Relaxed point defects in YCaCu4Be3Al3 (C2)

Each is one defect in a periodic cell, named by the atoms that it adds and removes. Nearby atoms may have rearranged, and its site needn't be the most stable one. Unless it was free, the lattice is the bulk crystal's, which may come from another functional.

One Ca vacancy (Al12Be12Ca3Cu16Y4), relaxed in r2SCAN:
47
Lattice="-2.3534 7.9302 4.474 2.3534 7.9302 -4.474 -9.9687 0 0.0402" pbc="T T T"
Al -5.067 7.905 -4.398
Cu -5.158 9.901 -2.86
Cu -0.139 9.957 -2.888
Cu -5.148 5.978 -2.825
Cu -0.136 5.895 -2.681
Be -1.412 7.943 -2.325
Al -3.808 3.979 -2.212
Be -6.248 7.921 -2.167
Be -3.811 7.897 -2.219
Al 1.139 7.927 -2.209
Be -8.803 11.867 -2.165
Be -6.351 11.867 -2.213
Be -1.247 11.923 -2.194
Cu -2.469 9.887 -1.58
Cu -7.538 5.928 -1.53
Cu -2.423 5.965 -1.55
Cu -7.483 9.93 -1.542
Al -2.5 7.907 -0.057
Y 0 1.935 0
Ca -4.984 1.982 0.02
Al -7.628 4.02 -0.01
Y -4.984 5.96 0.02
Ca -4.984 9.89 0.02
Y 0 9.972 0
Al -7.524 11.942 -0.026
Y -4.984 13.89 0.02
Ca 0 13.881 0
Al -2.34 4.02 0.05
Al -7.469 7.907 0.097
Al -2.444 11.942 0.066
Cu -2.43 5.928 1.57
Cu -7.546 5.965 1.59
Cu -7.5 9.887 1.621
Cu -2.486 9.93 1.582
Al -11.108 7.927 2.249
Be -3.721 7.921 2.207
Be -8.722 11.923 2.234
Be -1.166 11.867 2.205
Al -6.16 3.979 2.252
Be -6.158 7.897 2.259
Be -3.617 11.867 2.253
Be -8.557 7.943 2.365
Cu -9.832 5.895 2.721
Cu -4.821 5.978 2.866
Cu -4.81 9.901 2.9
Cu -9.83 9.957 2.929
Al -4.901 7.905 4.439

One Y vacancy (Al12Be12Ca4Cu16Y3), relaxed in r2SCAN:
47
Lattice="-2.3534 7.9302 4.474 2.3534 7.9302 -4.474 -9.9687 0 0.0402" pbc="T T T"
Al -5.078 7.96 -4.384
Cu -5.334 9.978 -2.997
Cu -0.006 9.966 -2.977
Cu -0.108 5.919 -2.858
Cu -5.147 5.996 -2.858
Be -1.368 7.958 -2.276
Al -3.823 3.961 -2.205
Al -8.796 7.937 -2.17
Be -3.8 7.93 -2.221
Be -1.287 11.885 -2.223
Be 1.134 11.925 -2.195
Be -6.213 7.936 -2.112
Be -6.293 11.958 -2.113
Cu -7.52 10.014 -1.822
Cu -7.463 5.9 -1.641
Cu -2.459 9.902 -1.645
Cu -2.433 5.97 -1.54
Al -0.031 1.665 -0.007
Ca -5.009 1.991 0.01
Y -5.009 6.004 0.005
Al -2.525 7.987 -0.045
Ca -4.988 9.911 0.021
Y -0.011 9.925 -0.007
Al -7.546 11.863 -0.02
Al -2.468 11.863 0.032
Ca -0.012 13.865 -0.028
Al -2.445 3.993 0.055
Ca -9.84 5.832 0.051
Al -7.432 7.966 0.088
Y -4.977 13.883 0.056
Cu -2.483 5.937 1.568
Cu -7.447 6.031 1.734
Cu -7.552 9.914 1.66
Cu -2.447 10.005 1.843
Be -1.108 11.925 2.107
Al -6.208 3.956 2.217
Be -3.737 7.941 2.171
Be -8.755 11.884 2.18
Be -3.644 11.943 2.216
Al -11.127 7.942 2.257
Be -8.602 7.983 2.329
Be -6.141 7.985 2.26
Cu -9.821 5.943 2.925
Cu -4.847 5.993 2.858
Cu -4.668 9.929 3.035
Cu -10.028 10.04 3.046
Al -4.902 7.918 4.438

One Cu vacancy (Al12Be12Ca4Cu15Y4), relaxed in r2SCAN:
47
Lattice="-2.3534 7.9302 4.474 2.3534 7.9302 -4.474 -9.9687 0 0.0402" pbc="T T T"
Al -5.06 7.927 -4.409
Cu -5.134 5.981 -2.855
Cu -0.181 9.91 -2.893
Cu -0.145 5.92 -2.828
Cu -5.118 9.87 -2.847
Be -1.39 7.92 -2.276
Be 1.121 11.781 -2.251
Be -1.251 3.97 -2.18
Be -6.226 7.93 -2.168
Be -3.814 7.897 -2.219
Al 1.17 7.933 -2.228
Al -3.812 11.897 -2.211
Be -1.235 11.903 -2.177
Cu -7.476 5.924 -1.562
Cu -2.468 5.976 -1.588
Cu -7.46 9.943 -1.558
Cu -2.48 9.886 -1.577
Al -7.511 11.95 -0.068
Y -9.966 1.983 0.042
Ca -4.99 1.972 0.012
Al -7.543 3.968 -0.006
Y -4.986 5.963 -0.007
Al -2.523 7.927 -0.033
Y -9.966 9.935 0.041
Ca -4.979 9.904 0.026
Ca -9.932 13.87 0.009
Y -5.027 13.896 -0.019
Al -2.431 3.973 0.066
Al -7.44 7.945 0.091
Al -2.446 11.922 0.068
Ca -9.956 5.923 0.159
Cu -2.573 5.937 1.575
Cu -7.417 5.986 1.593
Cu -7.48 9.924 1.605
Cu -2.499 9.947 1.598
Be -8.683 3.927 2.224
Be -3.725 7.929 2.208
Be -8.706 11.913 2.21
Al -6.157 11.915 2.242
Be -1.182 11.884 2.241
Al -11.13 7.921 2.282
Be -6.181 7.912 2.263
Be -8.55 7.986 2.317
Cu -4.848 5.978 2.877
Cu -4.832 9.889 2.9
Cu -9.82 9.957 2.901
Al -4.904 7.909 4.438

One Be vacancy (Al12Be11Ca4Cu16Y4), relaxed in r2SCAN:
47
Lattice="-2.3534 7.9302 4.474 2.3534 7.9302 -4.474 -9.9687 0 0.0402" pbc="T T T"
Al -5.082 7.96 -4.379
Cu -5.148 5.967 -2.892
Cu -0.225 9.921 -2.918
Cu -0.119 5.918 -2.843
Cu -5.136 9.9 -2.837
Be -1.393 7.913 -2.273
Al -3.808 3.972 -2.217
Be -6.223 7.913 -2.161
Be -3.808 7.911 -2.217
Al 1.177 7.965 -2.237
Be -6.279 11.898 -2.179
Be -1.237 3.962 -2.146
Cu -7.497 5.918 -1.591
Cu -2.479 9.9 -1.597
Cu -2.468 5.967 -1.542
Cu -7.391 9.921 -1.516
Al -2.533 7.96 -0.055
Ca -5.002 1.957 -0.002
Y -0.01 1.978 0.009
Al -7.554 3.967 -0.019
Y -5.017 5.971 -0.022
Y -9.959 9.909 0.031
Ca -4.966 9.887 0.043
Al -7.475 11.892 -0.026
Ca 0.01 13.865 -0.034
Al -2.494 3.961 0.066
Ca -9.978 5.935 0.074
Al -7.43 7.915 0.087
Al -2.414 11.897 0.059
Y -4.952 13.901 0.062
Cu -2.63 5.977 1.516
Cu -7.491 5.97 1.637
Cu -7.488 9.892 1.608
Cu -2.485 9.939 1.613
Be -3.689 3.967 2.219
Al -1.177 7.901 2.237
Be -3.743 7.956 2.212
Be -8.732 11.893 2.186
Be -1.177 11.877 2.237
Al -6.161 3.973 2.257
Be -6.161 7.898 2.257
Be -8.579 7.956 2.303
Cu -4.831 5.97 2.877
Cu -9.837 9.939 2.901
Cu -4.834 9.892 2.906
Cu -9.692 5.977 2.998
Al -4.892 7.915 4.427

One Al vacancy (Al11Be12Ca4Cu16Y4), relaxed in r2SCAN:
47
Lattice="-2.3534 7.9302 4.474 2.3534 7.9302 -4.474 -9.9687 0 0.0402" pbc="T T T"
Cu -0.165 5.928 -2.899
Cu -0.17 9.931 -2.907
Cu -5.1 6.013 -2.798
Cu -5.118 9.843 -2.791
Be -1.396 7.93 -2.277
Be -1.253 3.97 -2.184
Be 1.168 3.98 -2.235
Al -8.778 7.937 -2.217
Be -1.248 11.893 -2.179
Be 1.172 11.85 -2.235
Be -6.188 7.928 -2.105
Be -3.839 7.919 -2.109
Cu -7.448 5.932 -1.566
Cu -2.501 5.983 -1.595
Cu -7.441 9.929 -1.562
Cu -2.499 9.877 -1.604
Ca -5.064 1.915 0.006
Y -9.95 2.01 0.045
Al -7.519 3.955 -0.027
Ca -0.004 5.929 -0.035
Y -4.97 5.955 0.045
Al -2.515 7.934 -0.01
Y 0.002 9.927 -0.039
Al -7.521 11.914 -0.032
Ca -9.926 13.885 0.049
Y -5.025 13.89 0.014
Al -2.453 3.978 0.067
Al -7.409 7.932 0.071
Ca -4.966 9.907 0.05
Al -2.435 11.891 0.056
Cu -2.478 5.923 1.637
Cu -7.497 5.977 1.621
Cu -7.501 9.886 1.621
Cu -2.476 9.945 1.625
Be -8.711 3.948 2.209
Al -6.153 3.971 2.244
Be -8.627 7.93 2.214
Be -8.71 11.915 2.212
Al -11.088 7.935 2.294
Be -6.192 7.908 2.284
Be -3.683 7.932 2.251
Al -6.16 11.889 2.253
Cu -9.817 5.903 2.822
Cu -9.844 9.975 2.818
Cu -4.832 5.977 2.917
Cu -4.83 9.889 2.92
Al -4.918 7.933 4.437
